Relaxed structures: amorphous In70Al16Si14 oxide

A learned potential made each cell by melting and quenching, and DFT then relaxed it at 0 K.

A cell of the glass, with its volume free (Al6In28O63Si6), relaxed in r2SCAN+rVV10:
103
Lattice="10.8541 0 0 0 10.8541 0 0 0 10.8541" pbc="T T T"
O 3.582 5.435 0.228
O 7.867 6.241 0.219
O 5.352 7.528 0.227
Al 0.743 2.001 0.425
O 1.264 3.693 0.505
Si 9.022 5.127 0.624
In 5.702 5.389 0.593
O 5.201 1.129 0.792
O 1.241 8.074 0.75
O 8.793 8.563 0.845
Al 5.356 10.259 0.837
In 3.33 7.424 0.94
In 6.827 2.43 1.034
O 3.633 9.595 0.966
In 9.192 10.715 1.049
O 2.018 0.9 1.106
O 10.223 1.769 1.424
O 10.284 5.837 1.407
In 3.7 2.29 1.571
O 8.196 4.101 1.606
In 7.059 7.856 1.835
O 5.291 3.71 2.034
In 10.441 7.861 2.132
O 7.939 1.089 2.164
O 6.159 9.652 2.302
In 0.875 4.526 2.375
O 6.074 6.143 2.59
O 10.38 9.906 2.577
O 2.991 6.298 2.689
In 2.558 10.132 2.849
Al 9.183 2.247 2.96
O 2.639 3.503 2.968
O 3.879 0.969 3.338
O 8.598 7.215 3.259
O 10.213 3.654 3.402
O 1.416 8.283 3.393
In 4.4 4.947 3.635
In 7.546 4.902 3.629
O 7.678 2.913 3.9
Si 2.028 6.881 3.913
O 0.834 5.798 4.069
O 3.978 9.084 4.095
In 5.575 10.484 4.166
O 1.588 0.221 4.513
O 9.673 1.423 4.536
In 9.953 10.268 4.563
In 2.694 2.197 4.656
Si 8.798 7.171 4.897
O 7.767 10.328 5.061
O 6.03 5.097 5.173
O 8.985 5.574 5.198
O 3.048 6.81 5.165
O 10.016 8.194 5.203
In 10.499 4.187 5.386
O 5.598 1.31 5.502
In 7.804 1.566 5.52
O 3.65 3.997 5.459
O 7.371 7.499 5.612
Al 3.87 8.37 5.77
O 1.259 3.064 5.858
Si 1.698 10.611 6.085
In 5.459 3.334 6.281
O 5.256 9.493 6.26
O 2.323 9.134 6.377
O 0.135 10.458 6.526
In 7.408 9.206 6.847
O 2.577 0.908 6.858
O 7.434 3.032 6.908
In 2.947 5.568 7.04
O 0.868 6.352 7.017
In 6.527 6.145 7.119
O 4.343 7.224 7.162
In 0.241 8.384 7.169
In 4.843 0.33 7.396
O 10.125 3.486 7.532
In 1.141 2.459 7.816
O 9.143 8.441 7.771
O 7.075 0.127 7.945
O 4.848 2.226 7.991
O 4.909 4.806 8.009
O 8.267 5.57 8.192
In 10.481 5.363 8.433
O 6.66 7.873 8.473
O 1.888 4.404 8.63
In 8.157 3.493 8.773
In 4.675 8.138 9.049
O 4.049 10.134 9.031
Al 4.913 3.422 9.195
O 1.016 9.383 9.22
Si 7.565 0.172 9.508
O 1.028 1.468 9.6
O 10.7 7.078 9.607
O 2.659 7.392 9.592
In 8.507 7.91 9.66
O 9.025 10.373 9.81
O 7.705 1.739 9.97
Si 1.171 7.958 9.974
In 2.413 10.739 10.097
O 6.323 3.859 10.167
O 9.589 4.308 10.189
O 3.624 2.952 10.287
Al 2.519 4.305 10.296
O 6.547 10.102 10.402

A cell of the glass, with its volume free (Al7In27O61Si5), relaxed in r2SCAN+rVV10:
100
Lattice="10.7851 0 0 0 10.7851 0 0 0 10.7851" pbc="T T T"
O 9.547 10.211 0.041
O 4.753 0.598 0.103
O 7.723 1.465 0.485
O 10.103 2.222 0.606
O 4.205 6.071 0.65
Al 8.539 3.215 0.744
O 9.574 4.764 0.708
In 0.541 9.479 0.792
In 0.613 3.793 1.042
O 2.441 2.67 1.155
O 7.151 6.586 1.152
O 2.337 10.401 1.334
O 4.95 3.169 1.384
In 2.159 6.591 1.372
In 9.3 6.702 1.385
In 7.942 10.392 1.476
O 6.117 9.13 1.645
In 5.935 4.947 1.651
In 4.421 10.239 1.821
O 0.382 7.735 1.956
O 7.602 3.7 2.244
Si 3.679 2.729 2.286
O 8.668 8.554 2.44
O 1.212 5.115 2.501
O 3.855 1.225 2.883
O 10.713 10.644 2.916
O 3.248 7.202 3.059
In 6.896 7.591 3.161
O 7.951 0.457 3.448
O 8.689 5.918 3.425
O 5.675 5.961 3.468
In 1.955 0.304 3.589
O 9.747 3.514 3.568
O 3.592 3.694 3.552
Si 8.312 4.313 3.577
In 10.345 8.71 3.792
O 4.115 9.636 3.84
In 9.896 1.493 4.13
O 1.144 2.127 4.141
Si 3.141 8.382 4.149
O 1.672 9.045 4.215
In 0.355 5.089 4.409
In 3.868 5.576 4.496
O 6.525 9.074 4.538
Si 7.56 10.29 4.739
O 7.352 3.957 4.796
O 0.004 7.174 5.149
O 8.96 9.612 5.244
In 2.632 2.811 5.491
O 2.147 4.884 5.461
O 2.775 0.474 5.63
O 3.423 7.679 5.6
In 4.778 0.005 5.723
O 6.841 0.471 5.861
Al 6.657 4.739 6.144
O 9.928 4.686 6.063
O 9.504 1.208 6.183
O 4.56 2.321 6.244
O 5.014 5.39 6.239
In 1.514 8.101 6.548
O 0.472 9.932 6.562
O 7.402 6.26 6.786
In 9.493 6.657 6.811
Al 9.564 10.138 6.878
In 5.349 7.23 7.185
O 5.235 9.297 7.225
In 7.89 1.782 7.393
O 1.54 2.601 7.359
In 1.7 0.477 7.549
O 6.974 3.665 7.502
In 10.581 3.619 7.661
O 9.099 8.532 7.681
O 0.668 6.821 7.869
Al 4.613 2.255 7.958
O 2.413 9.267 8.161
O 9.036 0.02 8.514
O 3.565 0.901 8.538
O 6.126 1.39 8.536
O 3.402 6.934 8.462
O 9.639 5.331 8.726
O 9.316 2.52 8.873
In 7.586 5.101 8.908
O 5.882 6.321 9.111
In 5.424 10.262 9.052
O 4.351 3.377 9.281
Si 2.906 8.261 9.291
Al 8.854 9.096 9.366
Al 0.135 6.416 9.475
O 0.847 0.655 9.622
In 3.677 5.238 9.588
O 7.116 9.161 9.839
Al 9.857 1.101 9.902
O 4.198 8.846 10.136
O 9.757 7.624 10.214
O 1.419 5.316 10.333
O 1.755 7.956 10.421
In 2.678 1.108 10.5
In 5.947 2.284 10.527
O 7.14 3.983 10.574
In 5.877 7.669 10.746

A cell of the glass, with its volume free (Al6In28O63Si6), relaxed in r2SCAN+rVV10:
103
Lattice="10.9478 0 0 0 10.9478 0 0 0 10.9478" pbc="T T T"
In 6.895 3.867 0
O 2.212 2.593 0.104
In 8.378 7.505 0.148
O 0.782 7.631 0.327
In 5.84 9.661 0.301
In 4.03 1.816 0.836
Si 0.309 9.084 0.808
O 9.646 9.198 0.841
O 10.388 3.796 0.936
O 3.756 8.453 0.86
O 7.469 10.706 0.919
In 0.92 1.185 1.078
In 0.109 5.746 1.068
O 3.612 5.064 1.238
O 7.959 2.586 1.284
O 6.732 7.996 1.425
In 5.339 6.513 1.52
O 9.917 1.06 1.775
O 6.579 4.89 1.866
O 9.382 6.601 1.903
O 2.602 0.873 2.312
Al 9.677 2.814 2.254
O 0.875 9.321 2.343
O 5.012 10.348 2.35
In 3.017 9.76 2.373
O 4.931 2.428 2.532
In 8.734 10.351 2.51
Si 3.056 5.4 2.707
O 1.516 6.066 2.699
In 8.159 5.56 3.081
In 6.841 2.628 3.25
O 0.266 2.812 3.32
O 4.116 6.532 3.252
O 8.681 3.612 3.532
O 7.137 0.457 3.626
O 2.802 4.132 3.677
Si 5.752 10.561 3.786
In 0.918 7.987 3.927
O 8.976 8.845 4.036
In 3.539 2.183 4.056
O 2.815 8.822 4.195
O 9.893 0.267 4.337
In 0.813 4.615 4.377
O 5.993 9.058 4.422
O 7.024 6.058 4.696
O 4.808 0.507 4.808
O 10.883 6.485 4.868
O 5.638 3.364 4.983
In 4.423 7.813 5.05
In 0.113 1.76 5.213
Si 9.63 9.885 5.194
In 7.56 7.908 5.535
O 0.127 9.205 5.593
O 2.266 1.84 5.671
Al 6.139 4.894 5.765
O 4.599 5.821 5.832
O 10.755 3.713 5.928
O 7.797 2.234 6.137
In 5.881 1.624 6.306
O 2.111 4.934 6.265
O 8.479 9.769 6.329
O 2.915 7.489 6.665
Si 3.297 5.849 6.84
In 10.743 7.485 6.765
O 5.993 8.1 6.981
O 10.553 0.954 7.064
O 8.761 7.143 7.134
Al 0.703 4.294 7.311
Al 2.631 1.778 7.448
O 6.826 5.08 7.379
In 8.838 1.923 7.807
O 4.35 2.113 7.792
O 6.149 0.372 7.973
O 0.474 5.951 7.959
In 2.647 9.111 8.027
O 2.156 0.153 8.075
In 7.32 9.672 8.103
O 1.688 3.11 8.234
O 3.924 5.426 8.264
O 9.941 3.746 8.424
In 8.763 5.457 8.394
O 0.495 8.648 8.446
In 5.944 6.647 8.574
In 0.088 10.765 8.776
O 8.868 10.877 8.975
Al 5.517 1.619 9.16
O 4.372 8.986 9.3
O 7.291 2.304 9.456
Al 0.698 6.921 9.519
O 2.44 7.426 9.452
O 7.017 8.411 9.694
In 0.403 3.352 9.993
O 7.349 5.666 10.011
O 9.884 6.543 9.951
In 3.327 4.542 10.107
O 10.617 1.447 10.156
O 4.955 3.188 10.299
O 1.329 5.239 10.313
Si 3.726 7.867 10.286
O 4.741 6.57 10.392
O 5.003 0.533 10.507
In 8.581 1.062 10.795
O 1.055 10.257 10.906

A cell of the glass, with its volume free (Al6In28O61Si5), relaxed in r2SCAN+rVV10:
100
Lattice="10.8445 0 0 0 10.8445 0 0 0 10.8445" pbc="T T T"
O 4.174 4.49 0.066
In 8.856 3.226 0.167
Si 0.666 6.657 0.188
O 7.077 9.18 0.207
In 0.789 0.606 0.455
O 2.179 2.452 0.525
In 3.46 8.685 0.473
O 2.115 7.164 0.662
Al 5.617 3.98 0.977
O 2.671 10.558 0.974
In 2.391 4.523 1.203
O 10.318 6.99 1.243
In 6.354 7.248 1.254
In 7.923 10.678 1.328
In 3.838 1.371 1.382
O 8.409 1.765 1.711
O 5.54 2.44 1.844
O 9.913 3.839 1.822
O 9.5 9.357 1.827
O 6.051 5.303 2.03
O 4.669 8.272 2.184
O 0.14 1.135 2.339
O 1.177 5.394 2.583
Al 9.485 7.613 2.719
O 3.58 4.073 2.791
O 7.709 7.573 2.832
O 6.614 10.612 2.939
Al 9.567 2.302 3.032
Si 10.634 4.739 2.969
O 3.363 1.532 3.596
In 6.592 1.727 3.567
O 9.638 5.868 3.638
In 10.675 10.336 3.552
O 7.992 3.232 3.83
In 6.484 4.865 3.934
In 3.688 7.881 3.934
Si 3.57 3.112 4.047
O 10.741 3.472 4.031
In 6.598 8.822 4.009
O 1.856 9.363 4.027
O 10.162 8.41 4.147
O 9.352 1 4.344
O 5.605 6.898 4.598
O 5.083 3.256 4.697
O 4.689 9.588 4.804
O 2.527 6.778 5.137
In 2.901 10.842 5.067
O 2.576 3.486 5.305
In 0.81 7.929 5.502
In 9.165 5.238 5.637
O 6.543 1.28 5.681
O 1.076 0.78 5.832
In 0.651 2.785 5.882
O 7.133 4.751 5.865
O 7.57 9.358 5.92
In 8.473 1.778 6.115
O 0.21 6.055 6.43
O 8.312 6.98 6.536
In 5.747 10.324 6.486
O 9.633 3.414 6.553
In 2.515 5.299 6.552
In 6.091 6.412 6.596
O 4.034 0.733 6.719
O 10.189 8.913 6.811
In 4.972 2.815 6.867
Si 8.61 8.528 6.922
O 2.101 9.145 6.888
O 4.515 4.906 7.112
O 5.038 8.245 7.368
In 0.528 10.479 7.538
O 9.505 0.724 7.631
O 1.202 4.004 7.708
Al 3.284 8.308 7.9
O 6.458 2.356 8.249
O 2.786 6.65 8.267
O 3.535 2.676 8.523
In 10.753 5.541 8.456
O 8.184 8.709 8.491
O 6.084 10.599 8.525
O 6.387 6.094 8.642
In 3.602 0.573 8.831
O 1.514 0.697 9.077
In 4.377 5.6 9.208
In 6.197 8.535 9.22
Al 9.413 0.833 9.346
Si 6.356 1.175 9.336
O 9.1 4.656 9.268
O 3.518 9.375 9.29
In 1.615 2.866 9.366
O 0.031 7.323 9.639
Al 7.597 5.411 9.692
O 7.819 1.086 10.068
O 10.395 2.14 10.08
O 10.155 10.289 10.136
O 5.076 1.109 10.366
O 4.928 7.358 10.447
O 0.948 5.083 10.5
In 9.194 8.411 10.519
O 6.948 4.049 10.656
O 7.913 6.74 10.756

A cell of the glass, with its volume free (Al7In27O61Si5), relaxed in r2SCAN+rVV10:
100
Lattice="10.7867 0 0 0 10.7867 0 0 0 10.7867" pbc="T T T"
Si 7.879 1.624 0.229
In 3.38 1.355 0.418
O 10.089 4.717 0.43
O 1.269 1.062 0.54
In 5.756 9.913 0.638
In 8.835 8.578 0.657
In 10.742 2.825 0.847
O 7.776 3.106 0.845
O 1.905 3.786 0.894
Al 1.401 8.322 0.899
O 2.319 6.797 1.002
Si 3.945 6.773 1.149
O 10.628 7.58 1.128
O 7.274 0.583 1.342
In 6.09 4.052 1.694
O 4.25 0.011 1.758
O 4.55 2.685 1.786
O 7.11 8.763 1.8
O 7.41 5.81 1.857
O 4.377 5.469 2.031
O 4.436 8.075 2.001
O 9.704 9.836 2.358
In 0.668 0.342 2.512
O 1.58 9.187 2.477
In 2.962 3.905 2.642
O 10.224 2.033 2.698
O 2.211 1.659 3.224
Si 8.301 5.477 3.231
In 6.172 7.585 3.243
O 9.856 5.825 3.337
In 10.692 7.738 3.275
In 7.96 10.648 3.27
In 4.469 1.257 3.452
O 7.892 3.931 3.509
In 3.186 8.672 3.715
O 1.658 4.52 4.191
O 1.816 7.122 4.195
O 6.388 1.154 4.339
O 7.554 6.474 4.315
In 9.355 2.771 4.431
O 4.016 3.151 4.417
O 7.037 9.185 4.486
O 3.957 10.345 4.57
O 4.681 7.632 4.779
O 8.95 0.715 4.938
O 10.084 8.616 5.008
In 1.865 2.519 5.144
Si 1.865 5.806 5.164
In 8.218 7.895 5.723
O 1.453 0.462 5.773
O 5.679 5.138 5.793
In 5.462 9.764 5.827
Al 6.893 1.714 5.945
O 0.018 3.02 5.88
Al 4.421 3.853 5.988
O 3.31 5.577 6.003
In 10.256 10.4 6.13
O 8.14 2.938 6.202
Al 4.843 6.701 6.383
O 0.956 6 6.496
O 5.586 2.669 6.818
O 6.109 8.051 6.842
O 2.976 3.117 6.85
O 6.666 0.299 7.072
In 7.254 4.662 7.058
Si 2.181 0.126 7.194
O 8.435 6.497 7.285
O 8.965 9.096 7.323
O 3.797 10.601 7.256
O 3.499 7.465 7.585
Al 2.234 6.19 7.742
In 9.985 2.959 7.789
O 1.365 9.61 7.763
O 9.895 0.834 7.93
O 5.656 5.88 8.134
O 1.873 1.247 8.36
In 5.163 1.27 8.432
Al 2.462 3.066 8.544
In 9.999 7.581 8.464
In 8.164 10.574 8.632
O 8.433 4.006 8.652
In 6.887 7.478 8.701
O 3.046 4.977 8.897
In 3.283 8.978 8.94
O 0.812 3.563 9.039
O 1.043 6.8 9.005
O 3.869 2.517 9.535
Al 4.713 5.361 9.509
In 0.454 0.098 9.603
O 7.016 1.321 9.643
O 6.971 9.229 9.799
O 9.782 9.417 9.778
O 4.444 10.527 9.841
O 8.508 6.955 9.976
O 4.497 6.924 10.411
O 1.897 9.35 10.412
O 5.977 4.645 10.46
In 8.167 4.929 10.5
In 1.128 5.311 10.469
O 9.453 1.405 10.617

A cell of the glass, with its volume free (Al6In28O63Si6), relaxed in r2SCAN+rVV10:
103
Lattice="10.9213 0 0 0 10.9213 0 0 0 10.9213" pbc="T T T"
O 8.822 10.234 0.383
O 6.412 0.502 0.521
O 6.192 6.315 0.46
In 10.287 5.941 0.628
O 3.683 6.959 0.576
O 6.02 3.397 0.687
In 10.191 0.815 1.016
In 7.483 4.847 1.087
Si 2.442 1.784 1.236
In 2.394 5.303 1.487
O 3.852 1.028 1.705
O 5.293 8.776 1.689
Al 5.136 6.946 1.767
O 2.138 9.339 1.751
Si 7.209 0.618 1.938
O 1.139 1.02 1.889
O 8.507 1.649 1.913
O 2.721 3.243 1.967
O 0.302 4.598 2.009
In 9.084 8.666 1.991
O 8.822 6.513 2.051
In 4.788 2.971 2.293
O 4.373 5.33 2.456
O 7.502 10.115 2.637
O 10.345 10.199 2.554
In 3.933 9.995 2.729
Al 1.152 10.297 2.855
O 6.34 1.501 3.069
O 7.495 4.276 3.142
O 1.44 6.558 3.202
O 6.189 6.937 3.374
O 2.441 0.017 3.922
In 8.261 2.495 3.893
O 3.423 8.127 4.025
In 0.319 4.909 4.075
In 8.115 6.114 4.081
O 8.721 8.238 4.104
In 6.732 8.909 4.224
O 0.818 8.957 4.22
Si 1.855 7.697 4.256
In 5.096 5.264 4.386
O 4.605 3.136 4.454
O 5.134 10.146 4.528
O 9.645 0.864 4.732
O 9.958 3.334 4.885
In 5.505 1.192 5.045
In 9.836 9.698 5.115
O 1.982 4.647 5.265
O 9.771 6.002 5.403
O 1.115 1.826 5.504
Si 10.445 1.958 5.66
O 6.786 5.188 5.66
In 2.909 2.875 5.849
O 1.876 7.188 5.841
O 7.247 2.035 5.856
In 2.08 10.877 5.921
O 6.142 7.903 5.984
In 4.135 8.23 6.029
O 4.312 6.049 6.164
O 7.974 9.966 6.19
O 3.922 1.09 6.314
Al 2.637 5.575 6.69
O 0.306 9.967 6.713
Si 9.399 6.053 7.049
Al 6.09 6.283 7.052
O 9.967 1.717 7.224
In 7.227 3.696 7.17
O 3.03 9.461 7.178
O 7.97 6.816 7.326
O 9.152 4.491 7.528
In 8.072 0.625 7.567
O 2.956 3.975 7.576
In 1.121 8.17 7.683
In 7.067 8.746 7.764
O 10.57 6.74 7.882
O 2.042 1.204 8.087
O 5.976 4.893 8.243
O 2.383 6.49 8.239
O 5.354 7.424 8.322
In 3.943 0.134 8.406
O 6.193 10.666 8.402
In 0.318 0.205 8.669
O 9.302 9.914 8.707
O 7.722 2.344 8.772
O 4.38 2.088 9.02
Al 2.655 2.86 9.114
In 9.852 3.298 9.166
O 0.913 3.892 9.167
Al 1.792 5.366 9.449
O 1.091 9.301 9.44
In 4.857 5.907 9.77
O 7.449 8.545 9.87
O 10.25 1.444 10.01
In 6.09 2.087 10.047
Si 8.965 9.143 10.112
O 3.92 9.76 10.054
O 3.234 4.56 10.16
O 2.221 1.928 10.602
O 9.038 4.532 10.681
In 5.811 9.493 10.699
O 1.238 6.372 10.808
In 2.385 8.493 10.83
O 9.822 7.987 10.892
